Relaxed structures: Pb(111) on ZrC(001) (rock salt structure)

The metal film is strained to fit the substrate, and the learned potential PET-MAD placed it. DFT then relaxed the substrate's upper half and the film's two nearest planes, with the rest of the film rigid.

The interface (44 C, 48 Pb and 44 Zr atoms), relaxed in r2SCAN+rVV10:
136
Lattice="3.3255 9.9766 0 -9.9766 6.651 0 0 0 30.0649" pbc="T T F"
C 0 -0.001 5.5
C -3.325 3.325 5.5
C 0 3.324 5.5
C -6.651 6.65 5.5
C -3.325 6.65 5.5
C 0 6.65 5.5
C -6.651 9.976 5.5
C -3.325 9.976 5.5
C 0 9.976 5.5
C -6.651 13.301 5.5
C -3.325 13.301 5.5
Zr -1.663 1.663 5.564
Zr -4.988 4.988 5.564
Zr -1.663 4.988 5.564
Zr 1.663 4.988 5.564
Zr -8.314 8.314 5.564
Zr -4.988 8.314 5.564
Zr -1.663 8.314 5.564
Zr 1.663 8.314 5.564
Zr -4.988 11.639 5.564
Zr -1.663 11.639 5.564
Zr -4.988 14.965 5.564
Zr 0 0 7.835
C -1.663 1.663 7.835
Zr -3.325 3.325 7.835
Zr 0 3.325 7.835
C -4.988 4.988 7.835
C -1.663 4.988 7.835
C 1.663 4.988 7.835
Zr -6.651 6.651 7.835
Zr -3.325 6.651 7.835
Zr 0 6.651 7.835
C -8.314 8.314 7.835
C -4.988 8.314 7.835
C -1.663 8.314 7.835
C 1.663 8.314 7.835
Zr -6.651 9.977 7.835
Zr -3.325 9.977 7.835
Zr 0 9.977 7.835
C -4.988 11.639 7.835
C -1.663 11.639 7.835
Zr -6.651 13.302 7.835
Zr -3.325 13.302 7.835
C -4.988 14.965 7.835
C 0.001 -0.002 10.218
Zr -1.663 1.663 10.164
C -3.325 3.325 10.202
C 0 3.322 10.203
Zr -4.987 4.989 10.162
Zr -1.665 4.987 10.16
Zr 1.663 4.987 10.158
C -6.651 6.649 10.206
C -3.326 6.65 10.202
C -0.001 6.65 10.198
Zr -8.312 8.312 10.163
Zr -4.987 8.311 10.164
Zr -1.664 8.314 10.163
Zr 1.662 8.314 10.161
C -6.649 9.973 10.2
C -3.325 9.975 10.202
C 0.001 9.976 10.205
Zr -4.985 11.638 10.16
Zr -1.662 11.637 10.162
C -6.65 13.302 10.203
C -3.325 13.3 10.202
Zr -4.986 14.963 10.163
Zr -3.333 3.333 12.444
Zr -0.001 3.329 12.449
Zr -0.011 6.642 12.434
Zr -6.64 9.98 12.437
Zr -6.648 13.296 12.446
Zr -3.315 13.29 12.441
C -1.66 1.657 12.501
C -4.985 4.984 12.501
C -1.662 4.989 12.498
C 1.661 4.985 12.474
Zr -6.643 6.647 12.455
Zr -3.325 6.651 12.454
C -8.316 8.307 12.502
C -4.985 8.312 12.502
C -1.664 8.311 12.498
C 1.667 8.315 12.496
Zr -3.324 9.973 12.452
Zr -0.006 9.977 12.452
C -4.988 11.635 12.501
C -1.664 11.639 12.5
C -4.992 14.966 12.499
Zr -6.651 16.625 12.46
Pb -1.783 1.798 14.937
Pb 1.503 8.186 14.914
Pb -8.186 8.424 14.925
Pb -8.269 11.636 14.925
Pb -4.816 14.797 14.923
Pb -4.919 4.98 14.995
Pb -1.611 5.036 14.985
Pb -4.967 8.27 14.987
Pb -1.702 8.349 14.983
Pb -4.991 11.574 14.987
Pb -1.694 11.634 14.987
Pb -6.629 16.544 16.807
Pb 1.226 4.994 18.165
Pb -4.374 6.71 18.641
Pb -5.379 12.432 18.642
Pb -2.076 13.237 18.612
Pb -2.216 4.248 18.661
Pb -1.067 7.419 18.669
Pb -6.457 9.276 18.805
Pb -3.115 10.01 18.764
Pb 0.239 10.804 18.782
Pb -7.519 5.779 18.884
Pb 2.158 7.978 18.935
Pb 0.199 2.068 19.004
Pb -3.469 2.841 21.665
Pb -0.144 3.673 21.665
Pb -5.686 5.336 21.665
Pb -2.361 6.167 21.665
Pb 0.965 6.998 21.665
Pb -7.903 7.83 21.665
Pb -4.578 8.661 21.665
Pb -1.252 9.492 21.665
Pb 2.073 10.324 21.665
Pb -6.795 11.155 21.665
Pb -3.469 11.987 21.665
Pb -5.686 14.481 21.665
Pb -1.622 2.287 24.525
Pb -3.839 4.781 24.525
Pb -0.513 5.613 24.525
Pb -9.381 6.444 24.525
Pb -6.056 7.275 24.525
Pb -2.73 8.107 24.525
Pb 0.595 8.938 24.525
Pb -8.273 9.77 24.525
Pb -4.947 10.601 24.525
Pb -1.622 11.432 24.525
Pb -7.164 13.095 24.525
Pb -3.839 13.927 24.525

The strained film alone (48 Pb atoms), relaxed in r2SCAN+rVV10:
48
Lattice="3.3255 9.9766 0 -9.9766 6.651 0 0 0 30.0649" pbc="T T F"
Pb -4.067 4.68 15.841
Pb -8.44 9.704 15.849
Pb -1.81 2.201 15.852
Pb -0.743 5.505 15.885
Pb -6.237 7.209 15.856
Pb -2.907 8.02 15.851
Pb 0.413 8.885 15.863
Pb -5.087 10.503 15.882
Pb -1.814 11.356 15.871
Pb -7.374 12.977 15.851
Pb -4.049 13.856 15.858
Pb -6.294 16.314 15.854
Pb 0.096 1.66 18.571
Pb -2.135 4.142 18.624
Pb 1.186 4.962 18.614
Pb -7.687 5.808 18.624
Pb -4.354 6.653 18.609
Pb -1.025 7.474 18.6
Pb 2.303 8.322 18.62
Pb -6.568 9.137 18.605
Pb -3.224 9.977 18.642
Pb 0.087 10.821 18.643
Pb -5.454 12.475 18.605
Pb -2.133 13.32 18.61
Pb -3.469 2.841 21.665
Pb -0.144 3.673 21.665
Pb -5.686 5.336 21.665
Pb -2.361 6.167 21.665
Pb 0.965 6.998 21.665
Pb -7.903 7.83 21.665
Pb -4.578 8.661 21.665
Pb -1.252 9.492 21.665
Pb 2.073 10.324 21.665
Pb -6.795 11.155 21.665
Pb -3.469 11.987 21.665
Pb -5.686 14.481 21.665
Pb -1.622 2.287 24.525
Pb -3.839 4.781 24.525
Pb -0.513 5.613 24.525
Pb -9.381 6.444 24.525
Pb -6.056 7.275 24.525
Pb -2.73 8.107 24.525
Pb 0.595 8.938 24.525
Pb -8.273 9.77 24.525
Pb -4.947 10.601 24.525
Pb -1.622 11.432 24.525
Pb -7.164 13.095 24.525
Pb -3.839 13.927 24.525

The substrate's slab alone (44 C and 44 Zr atoms), relaxed in r2SCAN+rVV10:
88
Lattice="3.3255 9.9766 0 -9.9766 6.651 0 0 0 30.0649" pbc="T T F"
C 0 -0.001 5.5
C -3.325 3.325 5.5
C 0 3.324 5.5
C -6.651 6.65 5.5
C -3.325 6.65 5.5
C 0 6.65 5.5
C -6.651 9.976 5.5
C -3.325 9.976 5.5
C 0 9.976 5.5
C -6.651 13.301 5.5
C -3.325 13.301 5.5
Zr -1.663 1.663 5.564
Zr -4.988 4.988 5.564
Zr -1.663 4.988 5.564
Zr 1.663 4.988 5.564
Zr -8.314 8.314 5.564
Zr -4.988 8.314 5.564
Zr -1.663 8.314 5.564
Zr 1.663 8.314 5.564
Zr -4.988 11.639 5.564
Zr -1.663 11.639 5.564
Zr -4.988 14.965 5.564
Zr 0 0 7.835
C -1.663 1.663 7.835
Zr -3.325 3.325 7.835
Zr 0 3.325 7.835
C -4.988 4.988 7.835
C -1.663 4.988 7.835
C 1.663 4.988 7.835
Zr -6.651 6.651 7.835
Zr -3.325 6.651 7.835
Zr 0 6.651 7.835
C -8.314 8.314 7.835
C -4.988 8.314 7.835
C -1.663 8.314 7.835
C 1.663 8.314 7.835
Zr -6.651 9.977 7.835
Zr -3.325 9.977 7.835
Zr 0 9.977 7.835
C -4.988 11.639 7.835
C -1.663 11.639 7.835
Zr -6.651 13.302 7.835
Zr -3.325 13.302 7.835
C -4.988 14.965 7.835
C 0 0 10.192
Zr -1.663 1.663 10.163
C -3.325 3.325 10.192
C 0 3.325 10.192
Zr -4.988 4.988 10.163
Zr -1.663 4.988 10.163
Zr 1.663 4.988 10.163
C -6.651 6.651 10.192
C -3.325 6.651 10.192
C 0 6.651 10.192
Zr -8.314 8.314 10.163
Zr -4.988 8.314 10.163
Zr -1.663 8.314 10.163
Zr 1.663 8.314 10.163
C -6.651 9.977 10.192
C -3.325 9.977 10.192
C 0 9.977 10.192
Zr -4.988 11.639 10.163
Zr -1.663 11.639 10.163
C -6.651 13.302 10.192
C -3.325 13.302 10.192
Zr -4.988 14.965 10.163
Zr 0 0 12.445
Zr -3.326 3.325 12.445
Zr 0 3.325 12.445
Zr -6.651 6.651 12.445
Zr -3.326 6.651 12.445
Zr 0 6.651 12.445
Zr -6.651 9.976 12.445
Zr -3.326 9.976 12.445
Zr 0 9.976 12.445
Zr -6.651 13.302 12.445
Zr -3.326 13.302 12.445
C -1.663 1.663 12.505
C -4.988 4.989 12.505
C -1.663 4.989 12.505
C 1.663 4.989 12.505
C -8.314 8.314 12.505
C -4.988 8.314 12.505
C -1.663 8.314 12.505
C 1.663 8.314 12.505
C -4.988 11.64 12.505
C -1.663 11.64 12.505
C -4.988 14.965 12.505

The strained film alone (48 Pb atoms), relaxed in r2SCAN+rVV10:
48
Lattice="3.3255 9.9766 0 -9.9766 6.651 0 0 0 30.0649" pbc="T T F"
Pb -2.064 2.214 14.673
Pb -4.281 4.708 14.673
Pb -0.955 5.54 14.673
Pb -6.498 7.203 14.673
Pb -3.172 8.034 14.673
Pb 0.153 8.865 14.673
Pb -8.715 9.697 14.673
Pb -5.389 10.528 14.673
Pb -2.064 11.359 14.673
Pb -7.606 13.022 14.673
Pb -4.281 13.854 14.673
Pb -6.498 16.348 14.673
Pb -0.205 1.666 17.432
Pb -2.422 4.16 17.432
Pb 0.903 4.992 17.432
Pb -7.965 5.823 17.432
Pb -4.64 6.655 17.432
Pb -1.314 7.486 17.432
Pb 2.012 8.317 17.432
Pb -6.857 9.149 17.432
Pb -3.531 9.98 17.432
Pb -0.205 10.811 17.432
Pb -5.748 12.474 17.432
Pb -2.422 13.305 17.432
Pb -3.808 2.804 20.507
Pb -0.482 3.635 20.507
Pb -6.025 5.298 20.507
Pb -2.699 6.13 20.507
Pb 0.626 6.961 20.507
Pb -8.242 7.792 20.507
Pb -4.916 8.624 20.507
Pb -1.591 9.455 20.507
Pb 1.735 10.286 20.507
Pb -7.133 11.118 20.507
Pb -3.808 11.949 20.507
Pb -6.025 14.443 20.507
Pb -1.96 2.25 23.367
Pb -4.177 4.744 23.367
Pb -0.852 5.575 23.367
Pb -6.394 7.238 23.367
Pb -3.069 8.069 23.367
Pb 0.257 8.901 23.367
Pb -8.611 9.732 23.367
Pb -5.286 10.564 23.367
Pb -1.96 11.395 23.367
Pb -7.503 13.058 23.367
Pb -4.177 13.889 23.367
Pb -6.394 16.383 23.367
